Computed properties of Sr2Pt2AlGa3Si2 (C2)

This crystal was modelled from SrPtAl2Si (I4mm; itself a constructed crystal) by replacing 75% of the Al by Ga in an ordered pattern.

Method
The geometry is from r2SCAN (VASP, 450 eV cutoff) under symmetry constraints. Values from the machine-learned potential PET-OMat-S and SG4 (VASP) follow a separate relaxation.

Computing times, on virtual CPUs of a shared Intel Xeon server
Method | k-points | One run
r2SCAN (VASP) | 6×5×6 | 2.4 min on 4 CPUs
SG4 (VASP) | 6×5×6 | 2.4 min on 2 CPUs
PET-OMat-S | n/a | under 1 s on 1 CPU
One run is the wall time to compute the 10-atom cell from scratch, at fixed geometry with those k-points, plus any analysis of its bands, orbitals and charges, which differs between methods.

SG4 is a GGA for solids, built on the semiclassical atom's expansion to fourth order. The density of states is a broadened average over interpolated bands, and can be 20% or more from the value at the Fermi level itself.

Structure
The crystal is monoclinic (C2). Its primitive cell in fractional coordinates:
a, b, c = 6.061, 6.069, 6.157 Å; α, β, γ = 90.19°, 119.49°, 89.62°
Al 0.0023 0.75 0.5046
Ga 0.507 0.25 0.514
Ga 0.5056 0.75 0.5112
Ga 0.0058 0.25 0.5116
Si 0.4053 0.9976 0.8107
Si 0.9054 0.5024 0.8107
Sr 0.9999 0.002 0.9995
Sr 0.4996 0.498 0.9995
Pt 0.1286 0.5014 0.261
Pt 0.6324 0.9986 0.261

Stability
At 0 K, PET-OMat-S finds no imaginary vibration in a supercell of 80 atoms. Its r2SCAN energy of mixing from SrPtAl2Si and SrPtGa2Si in the I4mm structure is +5 meV/atom.

Properties
Property | Method and value
Formation energy (eV/atom) | r2SCAN gives −0.757, PET-OMat-S gives −0.701, SG4 gives −0.708
Volume per atom (Å³) | r2SCAN gives 19.72, PET-OMat-S gives 20.18, SG4 gives 19.30
Bulk modulus (GPa) | PET-OMat-S gives 80
Density of states within 0.4 eV of E_F (states/eV per atom) | r2SCAN gives 0.37, SG4 gives 0.39

It has no band gap in r2SCAN.